Relaxed structures: KAgGeF6

One point defect at a time was put into KAgGeF6: Ge vacancy; K vacancy. The perfect cell has 36 atoms. Its lattice was held, and the atoms relaxed.

A neutral Ge vacancy in KAgGeF6 (F-43m), 36-atom cell, relaxed in PBE (GPAW):
{"group": "P-43m", "cell": {"a": 8.577}, "sites": [["Ag", "1b", 0.5, 0.5, 0.5], ["Ag", "3d", 0, 0, 0.5], ["F", "6f", 0, 0, 0.272], ["F", "6g", 0.213, 0.5, 0.5], ["F", "12h", 0, 0.2835, 0.5], ["Ge", "3c", 0, 0.5, 0.5], ["K", "4e", 0.2161, 0.2161, 0.2161]]}

A neutral K vacancy in KAgGeF6 (F-43m), 36-atom cell, spin-polarized, relaxed in PBE (GPAW):
{"group": "P-43m", "cell": {"a": 8.577}, "sites": [["Ag", "4e", 0.2642, 0.2642, 0.7358], ["F", "12i", 0.0275, 0.2435, 0.2435], ["F", "12i", 0.2393, 0.2393, 0.4579], ["Ge", "4e", 0.2433, 0.2433, 0.2433], ["K", "3d", 0, 0, 0.5]]}
